Relaxed structures from a DFT study of interstitial H in amorphous Sn-Zn oxide (Sn:Zn = 1:2)

They can include metastable forms and reference structures, such as a clean host or a free molecule. Learned potentials proposed many of the starting structures, and made any amorphous part.

A periodic cell (HO88Sn22Zn44, charge +1), relaxed in r2SCAN:
155
Lattice="12.6214 0 0 0 12.6214 0 0 0 12.6214" pbc="T T T"
Sn 7.522 2.389 0.179
Zn 8.237 5.711 0.151
Zn 11.956 2.109 0.335
O 3.737 3.406 0.372
O 11.733 6.88 0.533
Zn 1.797 3.525 0.619
O 1.22 5.362 0.581
Sn 4.934 8.8 0.593
Zn 10.905 8.627 0.765
Zn 10.056 0.126 0.865
Zn 5.255 0.41 0.903
O 3.28 9.816 0.865
O 11.124 3.716 0.989
O 9.239 11.029 0.983
O 8.226 4.085 1.085
O 4.525 6.905 1.19
O 7.572 7.159 1.192
Zn 1.474 9.06 1.178
Zn 0.323 11.631 1.416
O 8.905 1.596 1.522
Zn 2.685 6.306 1.514
Zn 12.093 5.313 1.636
O 11.755 0.566 1.703
O 6.028 2.205 1.71
O 12.329 9.747 1.793
Sn 4.599 3.567 2.181
O 0.965 2.797 2.266
Sn 9.67 3.38 2.349
O 5.777 8.95 2.438
O 1.84 7.713 2.539
O 10.168 8.299 2.549
O 4.751 12.196 2.515
O 3.095 4.844 2.684
O 5.942 4.907 2.767
Sn 5.732 6.925 2.841
Zn 8.823 6.998 2.765
Zn 9.06 11.042 2.837
O 1.42 12.485 2.827
Zn 7.163 1.492 3.151
O 9.935 5.343 3.247
Zn 3.284 0.501 3.274
Zn 5.121 10.533 3.319
Sn 12.591 1.298 3.404
O 7.623 12.154 3.371
O 0.149 5.279 3.538
O 3.661 2.446 3.591
O 10.922 2.453 3.738
Sn 11.568 9.155 3.674
Sn 1.754 3.874 3.795
O 8.271 3.058 3.859
O 7.351 6.792 4.043
O 10.445 10.715 4.058
O 3.374 10.074 4.197
O 4.281 7.08 4.271
Sn 2.555 8.28 4.285
Zn 7.12 4.558 4.384
Zn 1.469 11.224 4.357
O 0.734 9.431 4.516
Sn 11.257 5.761 4.692
O 1.049 2.289 4.809
O 6.181 1.316 4.974
O 12.508 0.013 5.118
Zn 9.582 2.225 5.121
O 11.006 7.717 5.196
O 2.845 12.517 5.179
Sn 7.223 12.311 5.296
Zn 4.586 2.335 5.425
O 5.974 10.673 5.374
O 5.457 4.171 5.494
O 2.237 4.759 5.478
Zn 3.952 5.594 5.503
O 9.206 0.352 5.679
Zn 10.803 11.758 5.651
Zn 3.963 11.071 5.83
Zn 7.457 7.285 5.916
O 2.511 7.849 6.2
Sn 1.464 0.933 6.326
O 7.785 5.318 6.27
O 11.116 4.995 6.461
O 8.488 8.902 6.48
O 3.118 2.183 6.771
O 11.212 10.321 6.899
O 9.484 2.782 6.966
Zn 1.71 3.706 7.011
O 6.022 8.059 7.016
Sn 10.371 8.512 7.187
Sn 6.794 9.879 7.231
O 7.41 11.852 7.236
Zn 4.152 8.223 7.251
Sn 6.127 4.545 7.399
O 0.47 2.257 7.471
O 4.402 5.6 7.481
O 4.028 10.248 7.526
O 1.453 11.939 7.505
Zn 8.843 0.883 7.569
Sn 9.344 4.726 7.562
Zn 1.487 8.391 7.725
O 12.259 7.683 7.814
Zn 11.314 2.399 7.998
O 5.79 2.759 8.128
O 9.655 6.648 8.154
Zn 12.462 10.971 8.207
Zn 4.092 1.937 8.432
O 1.444 5.036 8.356
Zn 12.205 5.506 8.537
O 10.506 0.772 8.704
O 7.694 4.53 8.774
O 3.096 7.696 8.819
H 12.123 7.714 8.792
Sn 2.903 11.327 8.884
O 4.419 0.103 8.961
O 10.817 4.098 8.993
O 1.372 9.848 9.027
Zn 6.333 12.354 8.987
Sn 3.128 5.719 9.144
O 9.981 8.938 9.123
O 6.571 10.375 9.139
O 7.758 1.061 9.241
Zn 7.046 2.846 9.685
O 1.769 0.119 10.058
O 3.444 2.9 10.061
O 4.861 5.344 10.095
O 11.78 11.025 10.067
O 11.8 6.691 10.162
Sn 9.657 7.256 10.198
Sn 9.48 0.72 10.392
Zn 6.033 6.706 10.511
Zn 5.502 9.771 10.505
Zn 10.062 10.262 10.513
O 3.59 10.372 10.569
Zn 9.963 3.984 10.72
O 7.653 7.541 10.669
Zn 2.917 8.351 10.675
O 2.228 6.216 10.866
Zn 0.526 9.93 10.867
O 8.774 11.586 10.857
Zn 0.012 12.55 10.979
Sn 2.641 1.502 11.161
O 8.985 2.466 11.257
O 4.806 8.089 11.302
O 6.467 3.392 11.448
Zn 4.636 3.894 11.352
O 9.473 5.642 11.36
O 11.037 0.748 11.748
Sn 0.463 6.582 11.721
O 9.82 8.697 11.788
O 1.238 8.465 11.877
O 1.006 2.273 11.962
Zn 2.943 11.261 12.242
O 0.97 11.317 12.282
O 3.637 0.418 12.444
O 6.815 0.527 12.38
Zn 7.933 8.55 12.395
O 6.459 9.903 12.363
Zn 7.694 11.455 12.502

A periodic cell (HO88Sn22Zn44, charge +1), relaxed in HSE06:
155
Lattice="12.6214 0 0 0 12.6214 0 0 0 12.6214" pbc="T T T"
Zn 8.259 5.698 0.147
Sn 7.522 2.39 0.188
Zn 11.959 2.108 0.342
O 3.752 3.413 0.397
O 11.748 6.87 0.526
Zn 1.814 3.53 0.63
O 1.234 5.37 0.562
Sn 4.944 8.793 0.588
Zn 10.909 8.604 0.769
Zn 10.054 0.142 0.869
Zn 5.241 0.438 0.903
O 3.301 9.81 0.853
O 11.12 3.709 1.006
O 9.232 11.05 0.997
O 8.233 4.077 1.085
O 4.536 6.912 1.195
O 7.59 7.156 1.172
Zn 1.484 9.062 1.181
Zn 0.312 11.633 1.423
O 8.904 1.609 1.524
Zn 2.691 6.303 1.533
Zn 12.107 5.299 1.625
O 11.756 0.573 1.712
O 6.032 2.222 1.719
O 12.335 9.744 1.802
Sn 4.598 3.57 2.196
O 0.962 2.808 2.276
Sn 9.668 3.376 2.353
O 5.776 8.943 2.428
O 1.863 7.724 2.548
O 4.749 12.209 2.517
O 10.198 8.273 2.562
O 3.083 4.828 2.689
O 5.922 4.918 2.776
Zn 8.814 7.003 2.754
Zn 9.049 11.041 2.848
O 1.409 12.494 2.833
Sn 5.717 6.929 2.85
Zn 7.157 1.492 3.163
O 9.927 5.34 3.239
Zn 3.276 0.502 3.282
Zn 5.108 10.534 3.294
Sn 12.592 1.306 3.402
O 7.626 12.158 3.402
O 0.141 5.281 3.545
O 3.672 2.448 3.591
O 10.921 2.445 3.729
Sn 11.575 9.155 3.671
Sn 1.74 3.881 3.799
O 8.276 3.062 3.858
O 7.337 6.804 4.031
O 10.445 10.696 4.056
O 3.386 10.071 4.2
O 4.271 7.08 4.265
Sn 2.562 8.293 4.286
Zn 7.116 4.559 4.38
Zn 1.454 11.236 4.367
O 0.737 9.433 4.499
Sn 11.241 5.776 4.667
O 1.059 2.284 4.797
O 6.19 1.312 4.999
O 12.503 0.027 5.112
Zn 9.586 2.228 5.122
O 11.028 7.718 5.192
O 2.829 12.514 5.186
Sn 7.232 12.321 5.314
Zn 4.583 2.339 5.426
O 5.992 10.689 5.406
O 5.46 4.17 5.502
O 2.241 4.749 5.474
Zn 3.95 5.599 5.519
Zn 10.803 11.747 5.641
O 9.208 0.356 5.684
Zn 3.977 11.08 5.825
Zn 7.448 7.282 5.911
O 2.515 7.85 6.186
Sn 1.458 0.937 6.321
O 7.776 5.322 6.275
O 11.064 4.989 6.405
O 8.51 8.883 6.489
O 3.111 2.168 6.775
O 11.209 10.307 6.901
O 9.483 2.791 6.968
Zn 1.715 3.699 7.009
O 6.024 8.093 6.992
Zn 4.153 8.266 7.248
Sn 10.387 8.499 7.191
Sn 6.843 9.876 7.218
O 7.45 11.836 7.235
O 0.457 2.259 7.442
Sn 6.136 4.532 7.391
Sn 9.349 4.734 7.545
O 4.43 5.594 7.496
O 3.958 10.258 7.517
O 1.435 11.97 7.52
Zn 8.855 0.894 7.578
Zn 1.488 8.388 7.718
O 12.259 7.675 7.82
Zn 11.309 2.404 7.996
O 5.778 2.769 8.136
O 9.666 6.642 8.155
Zn 12.454 10.974 8.212
Zn 4.086 1.929 8.439
O 1.474 5.019 8.37
Zn 12.239 5.485 8.609
O 10.499 0.791 8.731
O 7.703 4.513 8.748
O 3.105 7.696 8.805
H 12.119 7.693 8.794
O 4.407 0.086 8.938
Sn 2.883 11.333 8.876
O 10.821 4.109 8.977
O 1.368 9.852 9.017
Zn 6.326 12.345 8.96
Sn 3.142 5.735 9.14
O 9.98 8.922 9.117
O 6.54 10.363 9.104
O 7.753 1.052 9.244
Zn 7.044 2.841 9.684
O 1.759 0.111 10.067
O 3.447 2.861 10.086
O 4.835 5.347 10.121
O 11.775 11.018 10.072
O 11.811 6.697 10.175
Sn 9.658 7.254 10.191
Sn 9.466 0.722 10.4
Zn 6.02 6.711 10.513
Zn 5.489 9.786 10.502
Zn 10.056 10.253 10.507
O 7.66 7.522 10.65
O 3.576 10.376 10.553
Zn 9.941 3.981 10.693
Zn 2.919 8.35 10.666
O 2.207 6.244 10.833
Zn 0.545 9.943 10.861
O 8.78 11.591 10.861
Zn 12.612 12.539 10.986
Sn 2.62 1.485 11.167
O 8.977 2.461 11.256
O 9.482 5.644 11.34
O 4.806 8.096 11.304
Zn 4.637 3.869 11.357
O 6.472 3.378 11.454
O 11.022 0.757 11.748
Sn 0.474 6.599 11.725
O 9.826 8.685 11.78
O 1.239 8.47 11.882
O 1.015 2.276 11.976
Zn 2.94 11.254 12.234
O 0.968 11.321 12.29
O 3.634 0.416 12.428
O 6.825 0.534 12.408
Zn 7.932 8.533 12.371
O 6.457 9.893 12.357
Zn 7.693 11.453 12.504

A periodic cell (O88Sn22Zn44), relaxed in r2SCAN:
154
Lattice="12.6214 0 0 0 12.6214 0 0 0 12.6214" pbc="T T T"
Sn 7.528 2.386 0.179
Zn 8.208 5.703 0.159
Zn 11.963 2.097 0.336
O 3.747 3.392 0.389
Zn 1.804 3.516 0.634
O 1.217 5.349 0.599
O 11.762 6.923 0.619
Sn 4.936 8.792 0.599
Zn 10.885 8.656 0.762
Zn 10.057 0.127 0.899
Zn 5.268 0.399 0.918
O 3.283 9.809 0.876
O 11.132 3.702 0.984
O 9.238 11.041 0.965
O 8.218 4.077 1.091
O 4.525 6.898 1.201
O 7.543 7.153 1.192
Zn 1.476 9.047 1.192
Zn 0.335 11.628 1.422
O 8.902 1.597 1.541
Zn 2.685 6.296 1.534
Zn 12.082 5.303 1.649
O 11.765 0.563 1.713
O 6.043 2.192 1.724
O 12.332 9.743 1.787
Sn 4.612 3.552 2.198
O 0.982 2.784 2.28
Sn 9.676 3.391 2.348
O 5.786 8.945 2.442
O 10.019 8.499 2.516
O 4.766 12.183 2.529
O 1.856 7.71 2.555
O 3.105 4.829 2.695
O 5.951 4.9 2.773
Sn 5.743 6.92 2.849
Zn 8.835 7.042 2.751
Zn 9.064 10.937 2.822
O 1.429 12.478 2.837
Zn 7.213 1.473 3.149
O 9.98 5.386 3.142
Zn 3.296 0.484 3.286
Zn 5.147 10.523 3.343
Sn 12.598 1.293 3.415
O 7.659 12.118 3.374
O 0.173 5.262 3.538
O 3.675 2.43 3.604
O 10.93 2.457 3.737
Sn 11.552 9.172 3.654
Sn 1.763 3.869 3.812
O 8.293 3.076 3.872
O 7.371 6.787 4.044
O 10.5 10.78 4.035
O 3.393 10.069 4.212
O 4.289 7.074 4.274
Sn 2.554 8.282 4.309
Zn 7.119 4.559 4.399
Zn 1.469 11.224 4.381
O 0.733 9.436 4.494
Sn 11.26 5.776 4.649
O 1.055 2.286 4.82
O 6.211 1.303 4.972
O 10.954 7.717 5.05
O 12.527 0.015 5.134
Zn 9.612 2.254 5.148
O 2.859 12.512 5.191
Sn 7.262 12.3 5.298
Zn 4.606 2.322 5.437
O 6.009 10.664 5.386
O 5.451 4.164 5.5
O 2.245 4.749 5.499
Zn 3.948 5.613 5.532
O 9.231 0.362 5.684
Zn 10.818 11.754 5.67
Zn 3.991 11.066 5.838
Zn 7.492 7.276 5.929
O 2.524 7.856 6.22
Sn 1.478 0.938 6.339
O 10.998 4.911 6.335
O 7.769 5.311 6.282
O 8.559 8.857 6.508
O 3.126 2.185 6.78
O 11.224 10.315 6.908
O 9.457 2.764 7
Zn 1.686 3.728 7.045
O 6.03 8.068 7.009
Sn 10.482 8.453 7.236
Sn 6.88 9.851 7.242
O 7.456 11.835 7.243
Zn 4.144 8.26 7.275
Sn 6.124 4.537 7.406
O 0.478 2.255 7.482
O 4.407 5.596 7.501
O 4.034 10.261 7.538
O 1.46 11.944 7.516
Zn 8.864 0.882 7.583
Sn 9.346 4.72 7.568
O 12.242 7.516 7.557
Zn 1.359 8.275 7.753
Zn 11.333 2.445 8.039
O 5.788 2.745 8.126
O 9.645 6.622 8.185
Zn 12.481 10.944 8.205
Zn 4.092 1.923 8.441
O 1.425 5.047 8.397
Zn 12.207 5.789 8.529
O 10.525 0.801 8.73
O 7.685 4.52 8.782
O 3.072 7.694 8.82
Sn 2.897 11.307 8.887
O 4.421 0.091 8.979
O 10.848 4.15 8.972
O 1.371 9.824 9.02
Zn 6.338 12.338 8.979
O 9.958 8.93 9.13
O 6.578 10.363 9.138
Sn 3.116 5.723 9.161
O 7.759 1.052 9.25
Zn 7.049 2.837 9.683
O 1.772 0.104 10.07
O 3.452 2.879 10.078
O 4.85 5.342 10.116
O 11.779 11.02 10.065
Sn 9.681 7.248 10.213
O 11.759 6.663 10.27
Sn 9.486 0.725 10.405
Zn 6.04 6.694 10.512
Zn 5.502 9.753 10.498
Zn 10.057 10.256 10.499
O 3.591 10.358 10.574
Zn 9.983 4.003 10.684
O 7.65 7.543 10.663
Zn 2.907 8.338 10.68
Zn 0.515 9.903 10.85
O 8.774 11.586 10.843
O 2.229 6.234 10.894
Zn 0.01 12.532 10.985
Sn 2.651 1.48 11.175
O 9 2.48 11.261
O 4.806 8.079 11.307
O 6.464 3.379 11.449
Zn 4.633 3.886 11.364
O 9.432 5.628 11.37
O 11.039 0.737 11.764
Sn 0.455 6.588 11.759
O 9.805 8.7 11.793
O 1.236 8.47 11.895
O 1.02 2.257 11.978
Zn 2.938 11.241 12.243
O 0.967 11.306 12.285
O 6.82 0.525 12.383
Zn 7.921 8.54 12.386
O 6.452 9.903 12.362
O 3.646 0.397 12.459
Zn 7.698 11.449 12.487

A periodic cell (HO88Sn22Zn44, charge -1), relaxed in r2SCAN:
155
Lattice="12.6214 0 0 0 12.6214 0 0 0 12.6214" pbc="T T T"
Sn 7.568 2.446 0.125
Zn 8.177 5.724 0.105
Zn 11.974 2.123 0.284
O 3.798 3.45 0.415
O 11.775 6.88 0.502
Zn 1.859 3.489 0.632
Sn 4.864 8.832 0.624
O 1.299 5.332 0.695
Zn 10.863 8.583 0.669
Zn 10.073 0.124 0.761
Zn 5.232 0.499 0.828
O 3.169 9.788 0.838
O 11.124 3.717 0.943
O 9.175 11.087 0.967
O 8.215 4.126 1.081
O 4.511 6.918 1.212
O 7.518 7.182 1.156
Zn 1.403 8.961 1.15
O 8.96 1.625 1.405
Zn 0.306 11.612 1.377
Zn 12.077 5.303 1.606
Zn 2.709 6.307 1.622
O 11.753 0.565 1.653
O 6.074 2.228 1.726
O 12.304 9.731 1.734
Sn 4.65 3.583 2.224
O 0.993 2.767 2.26
Sn 9.661 3.374 2.307
O 5.725 8.988 2.434
O 4.682 12.23 2.385
O 10.143 8.316 2.474
O 1.815 7.708 2.597
Zn 8.796 7.03 2.717
O 3.158 4.847 2.779
O 5.981 4.953 2.782
Zn 9.075 11.123 2.819
O 1.39 12.467 2.799
Sn 5.729 6.972 2.852
O 9.931 5.361 3.107
Zn 3.255 0.498 3.248
Zn 7.092 1.488 3.236
Zn 5.113 10.624 3.293
Sn 12.569 1.279 3.376
O 7.665 12.224 3.405
O 0.152 5.226 3.488
O 3.689 2.424 3.596
Sn 11.56 9.149 3.606
O 10.89 2.425 3.7
O 8.26 3.056 3.823
Sn 1.759 3.856 3.794
O 7.354 6.908 4.028
O 10.472 10.732 4.007
O 3.301 10.128 4.146
O 4.29 7.122 4.286
Sn 2.543 8.327 4.333
Zn 1.477 11.221 4.346
Zn 7.118 4.558 4.392
O 0.698 9.446 4.502
Sn 11.233 5.75 4.575
O 1.016 2.284 4.788
O 12.472 0.019 5.106
O 6.23 1.275 5.099
Zn 9.542 2.18 5.091
O 11.09 7.688 5.076
O 5.812 10.792 5.118
O 2.816 12.553 5.166
Sn 7.202 12.173 5.344
Zn 4.596 2.287 5.445
O 5.41 4.149 5.461
O 2.208 4.765 5.476
Zn 3.91 5.631 5.498
O 9.196 0.291 5.702
Zn 10.798 11.696 5.656
Zn 4.006 11.112 5.806
Zn 7.42 7.391 5.902
O 7.723 5.363 6.199
Sn 1.43 0.949 6.313
O 10.925 4.944 6.267
O 2.611 7.925 6.254
O 8.708 8.832 6.328
O 3.093 2.192 6.773
O 9.371 2.785 6.909
O 11.251 10.225 6.877
Zn 1.69 3.736 7.033
Sn 10.541 8.351 7.145
Sn 6.103 4.568 7.348
O 6.251 8.219 7.279
Zn 4.303 8.417 7.338
O 7.485 11.621 7.268
O 0.441 2.292 7.445
O 4.45 5.701 7.439
Zn 8.83 0.911 7.542
Sn 9.294 4.765 7.504
O 3.931 10.338 7.519
O 1.393 11.96 7.492
Zn 1.411 8.221 7.767
Zn 11.266 2.485 7.931
O 12.236 7.467 7.855
Sn 7.563 9.651 7.866
O 5.766 2.803 8.132
O 9.547 6.724 8.114
Zn 12.473 10.903 8.165
O 1.516 5.127 8.315
Zn 4.09 1.957 8.421
O 10.512 0.828 8.673
O 7.637 4.617 8.705
Zn 12.24 5.616 8.702
O 10.742 4.167 8.82
O 3.162 7.749 8.826
O 9.329 9.211 8.893
Sn 2.836 11.328 8.868
Zn 6.294 12.376 8.932
O 4.367 0.129 8.996
O 1.339 9.811 9.004
Sn 3.185 5.771 9.12
O 7.731 1.116 9.183
O 6.62 10.503 9.393
Zn 7.102 2.951 9.659
O 1.68 0.113 10.012
O 11.697 10.912 10.009
O 3.435 2.909 10.063
O 4.907 5.329 10.056
Sn 9.454 7.393 10.147
H 11.196 7.596 10.126
Sn 9.479 0.898 10.354
Zn 5.971 6.761 10.488
Zn 9.934 10.324 10.458
O 12.154 5.188 10.641
O 7.5 7.758 10.586
Zn 5.399 9.858 10.581
O 3.507 10.393 10.577
Zn 2.881 8.343 10.692
Zn 10.403 4.239 10.824
Zn 0.449 9.826 10.817
O 2.378 6.247 10.905
O 8.817 11.768 10.904
Zn 12.553 12.464 10.901
Sn 2.601 1.478 11.085
O 9.068 2.679 11.168
O 9.228 5.705 11.199
Zn 4.627 3.899 11.347
O 4.771 8.131 11.338
O 6.469 3.437 11.43
O 11.064 0.797 11.684
Sn 0.565 6.392 11.759
O 1.163 8.377 11.833
O 9.655 8.835 11.79
O 1.047 2.279 11.981
O 0.89 11.27 12.219
O 6.788 0.617 12.311
Zn 2.86 11.268 12.254
O 3.596 0.417 12.385
Zn 7.819 8.639 12.43
O 6.366 10.003 12.436
Zn 7.649 11.535 12.469

A periodic cell (HO88Sn22Zn44, charge -1), relaxed in HSE06:
155
Lattice="12.6214 0 0 0 12.6214 0 0 0 12.6214" pbc="T T T"
Sn 7.571 2.447 0.135
Zn 8.192 5.71 0.107
Zn 11.976 2.118 0.298
O 3.813 3.446 0.434
O 11.796 6.868 0.5
Sn 4.868 8.825 0.625
Zn 1.876 3.486 0.65
O 1.315 5.332 0.68
Zn 10.866 8.556 0.671
Zn 10.07 0.14 0.768
Zn 5.219 0.522 0.827
O 3.179 9.774 0.819
O 11.126 3.709 0.971
O 9.172 11.105 0.98
O 8.223 4.118 1.086
O 7.531 7.176 1.145
Zn 1.403 8.957 1.144
O 4.522 6.922 1.217
O 8.961 1.64 1.409
Zn 0.295 11.611 1.384
Zn 12.096 5.289 1.604
Zn 2.718 6.301 1.639
O 11.753 0.567 1.668
O 6.078 2.242 1.735
O 12.308 9.727 1.745
Sn 4.65 3.581 2.235
O 0.99 2.774 2.274
Sn 9.663 3.372 2.316
O 5.717 8.98 2.43
O 4.679 12.236 2.382
O 10.164 8.296 2.483
O 1.832 7.713 2.598
Zn 8.786 7.034 2.715
O 3.142 4.822 2.775
O 5.959 4.959 2.794
Zn 9.066 11.113 2.829
O 1.379 12.475 2.804
Sn 5.716 6.973 2.859
O 9.927 5.357 3.115
Zn 7.092 1.489 3.244
Zn 3.251 0.497 3.252
Zn 5.11 10.628 3.287
Sn 12.571 1.283 3.38
O 7.681 12.233 3.434
O 0.146 5.227 3.503
O 3.703 2.423 3.596
Sn 11.562 9.149 3.603
O 10.891 2.415 3.696
O 8.266 3.06 3.823
Sn 1.747 3.858 3.801
O 7.337 6.919 4.02
O 10.469 10.713 4.009
O 3.297 10.124 4.143
O 4.275 7.117 4.274
Sn 2.543 8.334 4.326
Zn 1.471 11.223 4.344
Zn 7.115 4.558 4.393
O 0.697 9.441 4.485
Sn 11.224 5.767 4.562
O 1.028 2.277 4.78
O 12.466 0.032 5.104
O 6.24 1.277 5.117
Zn 9.542 2.175 5.091
O 11.104 7.692 5.069
O 5.808 10.821 5.107
O 2.799 12.55 5.168
Zn 4.595 2.292 5.445
Sn 7.2 12.183 5.354
O 5.415 4.149 5.474
O 2.215 4.75 5.474
Zn 3.907 5.636 5.512
Zn 10.794 11.688 5.65
O 9.188 0.292 5.724
Zn 4.007 11.118 5.797
Zn 7.425 7.392 5.9
O 10.897 4.969 6.241
O 7.716 5.366 6.203
O 2.607 7.918 6.232
Sn 1.427 0.949 6.308
O 8.719 8.824 6.336
O 3.091 2.174 6.779
O 9.386 2.803 6.904
O 11.247 10.217 6.885
Zn 1.704 3.723 7.037
Sn 10.541 8.351 7.147
Sn 6.109 4.56 7.346
O 6.255 8.241 7.264
Zn 4.302 8.432 7.333
O 7.477 11.594 7.252
O 0.436 2.288 7.422
Sn 9.296 4.777 7.493
O 4.471 5.697 7.451
O 3.895 10.338 7.505
O 1.389 11.984 7.506
Zn 8.844 0.944 7.551
Zn 1.414 8.233 7.748
O 12.232 7.478 7.842
Zn 11.271 2.499 7.935
Sn 7.569 9.645 7.86
O 5.756 2.817 8.142
O 9.544 6.728 8.107
Zn 12.471 10.909 8.169
O 1.542 5.113 8.322
Zn 4.092 1.945 8.431
O 10.509 0.858 8.698
O 7.645 4.602 8.682
Zn 12.258 5.632 8.7
O 10.746 4.19 8.802
O 3.165 7.747 8.813
O 9.317 9.208 8.886
Sn 2.831 11.332 8.86
Zn 6.3 12.358 8.914
O 4.367 0.107 8.969
O 1.343 9.818 8.994
Sn 3.192 5.784 9.117
O 7.735 1.107 9.182
O 6.616 10.484 9.377
Zn 7.105 2.948 9.66
O 1.681 0.104 10.023
O 11.695 10.91 10.01
O 3.438 2.869 10.085
O 4.883 5.329 10.073
Sn 9.444 7.394 10.136
H 11.175 7.605 10.096
Sn 9.473 0.901 10.364
Zn 5.952 6.766 10.497
Zn 9.929 10.32 10.455
O 12.158 5.216 10.634
O 7.501 7.742 10.577
Zn 5.4 9.868 10.59
O 3.503 10.393 10.558
Zn 2.882 8.341 10.685
Zn 10.396 4.26 10.791
Zn 0.462 9.834 10.809
O 2.365 6.266 10.881
O 8.826 11.776 10.909
Zn 12.54 12.456 10.909
Sn 2.582 1.464 11.096
O 9.063 2.669 11.173
O 9.227 5.715 11.188
Zn 4.631 3.874 11.347
O 4.77 8.137 11.347
O 6.477 3.424 11.438
O 11.057 0.804 11.688
Sn 0.575 6.392 11.76
O 1.153 8.371 11.827
O 9.66 8.826 11.786
O 1.056 2.277 11.999
O 0.887 11.269 12.226
Zn 2.856 11.258 12.24
O 6.801 0.624 12.339
O 3.595 0.41 12.368
Zn 7.82 8.622 12.416
O 6.366 9.991 12.44
Zn 7.651 11.534 12.472

A periodic cell (HO88Sn22Zn44, charge +1), relaxed in r2SCAN:
155
Lattice="12.6214 0 0 0 12.6214 0 0 0 12.6214" pbc="T T T"
Zn 8.273 5.709 0.145
Sn 7.514 2.394 0.18
Zn 11.947 2.095 0.316
O 3.744 3.398 0.384
O 11.646 6.841 0.505
Zn 1.808 3.547 0.628
O 1.239 5.406 0.555
Zn 10.832 8.621 0.73
Sn 4.862 8.84 0.656
Zn 10.055 0.089 0.82
Zn 5.213 0.456 0.846
O 3.231 9.888 0.931
O 11.116 3.697 0.983
O 9.221 10.999 0.981
O 8.227 4.087 1.074
O 4.494 6.921 1.208
O 7.582 7.15 1.184
Zn 1.48 9.072 1.27
O 8.939 1.589 1.438
Zn 0.293 11.631 1.405
Zn 12.103 5.265 1.594
Zn 2.667 6.323 1.568
O 11.733 0.567 1.691
O 6.051 2.199 1.742
O 12.302 9.737 1.763
Sn 4.618 3.565 2.182
O 0.988 2.769 2.258
Sn 9.655 3.34 2.334
O 4.721 12.238 2.447
O 10.166 8.28 2.528
O 5.755 8.951 2.457
O 1.814 7.701 2.609
O 3.101 4.827 2.669
O 5.952 4.917 2.76
Sn 5.72 6.931 2.845
Zn 8.811 6.997 2.769
Zn 9.073 11.061 2.841
O 1.393 12.471 2.819
O 9.905 5.314 3.224
Zn 3.264 0.496 3.268
Zn 7.073 1.444 3.258
Zn 5.119 10.596 3.311
Sn 12.574 1.284 3.4
O 7.688 12.186 3.43
O 0.175 5.221 3.481
O 3.689 2.444 3.611
Sn 11.581 9.141 3.641
O 10.903 2.439 3.738
O 8.249 3.024 3.844
Sn 1.796 3.829 3.792
O 7.34 6.795 4.048
O 10.452 10.688 4.062
O 3.312 10.09 4.153
O 4.299 7.076 4.29
Sn 2.568 8.285 4.348
Zn 1.509 11.189 4.332
Zn 7.131 4.554 4.371
O 0.715 9.421 4.539
Sn 11.28 5.721 4.597
O 1.037 2.279 4.806
O 12.473 0.019 5.123
O 6.254 1.24 5.13
Zn 9.535 2.152 5.1
O 11.115 7.659 5.118
O 5.816 10.751 5.143
O 2.822 12.517 5.17
Zn 4.64 2.276 5.444
Sn 7.211 12.127 5.365
O 5.482 4.144 5.493
O 2.258 4.754 5.461
Zn 3.967 5.606 5.532
O 9.193 0.298 5.736
Zn 10.809 11.71 5.666
Zn 4.013 11.085 5.821
Zn 7.418 7.335 5.893
Sn 1.444 0.906 6.312
O 7.815 5.329 6.269
O 2.65 7.877 6.266
O 11.12 5.053 6.414
O 8.725 8.755 6.357
O 3.142 2.142 6.762
O 9.546 2.799 6.94
O 11.236 10.256 6.924
Zn 1.807 3.653 6.997
Sn 10.568 8.376 7.116
O 6.285 8.142 7.285
Zn 4.358 8.405 7.335
O 7.532 11.52 7.269
Sn 6.17 4.534 7.383
O 0.504 2.26 7.47
O 4.48 5.629 7.483
O 3.896 10.297 7.529
O 1.402 11.93 7.512
Zn 8.884 0.911 7.554
Sn 9.362 4.732 7.552
O 12.306 7.569 7.844
Zn 1.521 8.346 7.756
Sn 7.586 9.573 7.88
Zn 11.357 2.428 8.008
Zn 12.27 5.556 8.063
O 5.782 2.786 8.167
O 9.699 6.665 8.202
Zn 12.484 10.914 8.207
O 1.492 5.047 8.257
Zn 4.102 1.921 8.438
O 10.537 0.811 8.725
O 7.739 4.509 8.774
O 3.229 7.749 8.826
O 4.419 0.088 8.949
O 10.904 4.197 8.936
O 9.398 9.088 8.944
Sn 2.858 11.349 8.887
Zn 6.317 12.276 8.878
Sn 3.13 5.773 9.082
O 1.363 9.809 9.079
O 7.749 1.021 9.152
H 12.037 7.463 9.371
O 6.637 10.403 9.396
Zn 7.059 2.817 9.69
O 1.692 0.141 10.022
O 3.413 2.886 10.041
O 11.712 10.923 10.042
O 4.748 5.367 10.175
Sn 9.478 7.322 10.17
O 11.666 7.21 10.281
Sn 9.452 0.753 10.373
Zn 9.98 10.268 10.48
Zn 9.954 4.027 10.615
Zn 5.879 6.759 10.575
Zn 2.854 8.412 10.646
Zn 5.393 9.864 10.614
O 3.52 10.433 10.608
O 2.029 6.327 10.68
O 7.519 7.573 10.675
Zn 0.49 9.909 10.904
O 8.772 11.637 10.904
Zn 12.554 12.514 10.905
Sn 2.558 1.519 11.134
O 8.95 2.521 11.171
Zn 4.614 3.837 11.336
O 9.458 5.681 11.297
O 6.452 3.386 11.443
O 4.708 8.148 11.367
O 11.018 0.755 11.718
O 9.714 8.726 11.739
Sn 0.436 6.662 11.758
O 0.971 2.36 11.941
O 1.248 8.499 11.973
O 6.79 0.55 12.348
Zn 2.872 11.303 12.286
O 0.901 11.357 12.251
O 3.574 0.459 12.419
Zn 7.841 8.577 12.434
O 6.4 9.941 12.442
Zn 7.661 11.478 12.526
